Relaxed structures: In0.1875Al0.8125Sb/GaAs0.0625Sb0.9375 on GaAs0.0625Sb0.9375(001)

Each layer is strained to the substrate's lattice, and an alloy is one quasirandom cell.

Bulk In0.1875Al0.8125Sb, strained in its (001) plane (In0.1875Al0.8125Sb), relaxed in r2SCAN+rVV10:
{"group": "Pmm2", "cell": {"a": 8.598, "b": 8.598, "c": 12.753}, "sites": [["Al", "1a", 0, 0, 0.0623], ["Al", "1c", 0.5, 0, 0.0624], ["Al", "1c", 0.5, 0, 0.5626], ["Al", "1d", 0.5, 0.5, 0.0624], ["Al", "1d", 0.5, 0.5, 0.5628], ["Al", "4i", 0.2545, 0.2488, 0.8142], ["Al", "4i", 0.2555, 0.2479, 0.3108], ["In", "1a", 0, 0, 0.5628], ["In", "1b", 0, 0.5, 0.0627], ["In", "1b", 0, 0.5, 0.5626], ["Sb", "2e", 0.2514, 0, 0.1855], ["Sb", "2e", 0.2607, 0, 0.6918], ["Sb", "2f", 0.2595, 0.5, 0.6931], ["Sb", "2f", 0.2611, 0.5, 0.1918], ["Sb", "2g", 0, 0.2405, 0.932], ["Sb", "2g", 0, 0.2499, 0.4254], ["Sb", "2h", 0.5, 0.2489, 0.4394], ["Sb", "2h", 0.5, 0.2501, 0.9406]]}

A superlattice of the two layers (20 Al, 2 As, 24 Ga, 4 In and 46 Sb atoms), relaxed in r2SCAN:
96
Lattice="8.5984 0 0 0 8.5984 0 0 0 37.3737" pbc="T T T"
Al 4.297 0 0.8
Al 0.027 4.299 0.803
Al 4.273 4.299 0.763
In 8.597 0 0.858
Sb 6.426 4.299 2.336
Sb 2.173 4.299 2.385
Sb 2.26 0 2.473
Sb 6.336 0 2.469
Al 2.203 2.169 3.984
Al 6.395 2.179 3.967
Al 2.203 6.429 3.984
Al 6.395 6.419 3.967
Sb 8.594 2.155 5.432
Sb 8.594 6.443 5.432
Sb 4.303 2.164 5.623
Sb 4.303 6.434 5.623
Al 4.301 0 7.192
In 8.595 0 7.185
Al 4.3 4.299 7.195
In 8.597 4.299 7.194
Sb 2.244 4.299 8.843
Sb 6.354 4.299 8.843
Sb 2.233 0 8.857
Sb 6.364 0 8.857
Al 2.193 2.161 10.407
Al 6.405 2.16 10.403
Al 2.193 6.437 10.407
Al 6.405 6.438 10.403
Sb 8.595 2.234 11.897
Sb 8.595 6.365 11.897
Sb 4.303 2.152 12.032
Sb 4.303 6.447 12.032
Al 4.3 0 13.588
In 8.598 0 13.556
Al 4.309 4.299 13.6
Al 8.588 4.299 13.561
Sb 2.139 4.299 15.133
Sb 2.226 0 15.218
Sb 6.372 0 15.223
Sb 6.458 4.299 15.183
Al 2.157 2.171 16.73
Al 2.157 6.428 16.73
Al 6.44 2.145 16.77
Al 6.44 6.453 16.77
Sb 0.019 2.13 18.301
Sb 4.277 2.148 18.322
Sb 0.019 6.469 18.301
Sb 4.277 6.451 18.322
Ga 0.005 4.299 19.803
Ga 4.295 4.299 19.837
Ga 0.102 0 19.886
Ga 4.199 0 19.888
As 2.149 0 21.338
Sb 6.451 0 21.332
Sb 2.141 4.299 21.344
Sb 6.458 4.299 21.344
Ga 2.145 2.054 22.787
Ga 2.146 6.544 22.787
Ga 6.453 2.143 22.865
Ga 6.453 6.456 22.865
Sb 0.016 2.13 24.37
Sb 4.283 2.132 24.363
Sb 0.016 6.468 24.37
Sb 4.283 6.467 24.363
Ga 0 0 25.921
Ga 4.299 0 25.916
Ga 0.013 4.299 25.894
Ga 4.287 4.299 25.892
Sb 2.15 0 27.444
Sb 6.449 0 27.444
Sb 2.151 4.299 27.443
Sb 6.449 4.299 27.45
Ga 2.149 2.148 28.973
Ga 6.451 2.129 28.998
Ga 2.149 6.45 28.973
Ga 6.45 6.469 28.998
Sb 0.018 2.13 30.527
Sb 4.283 2.125 30.52
Sb 0.018 6.469 30.527
Sb 4.283 6.474 30.52
Ga 0.003 4.299 32.022
Ga 4.298 4.299 31.998
Ga 0.099 0 32.115
Ga 4.204 0 32.115
Sb 2.165 4.299 33.529
Sb 6.434 4.299 33.534
As 2.15 0 33.562
Sb 6.452 0 33.565
Ga 2.163 2.066 34.991
Ga 2.163 6.532 34.991
Ga 6.437 2.159 35.077
Ga 6.436 6.44 35.077
Sb 0.023 2.209 36.547
Sb 0.022 6.389 36.547
Sb 4.277 2.131 36.596
Sb 4.277 6.467 36.596
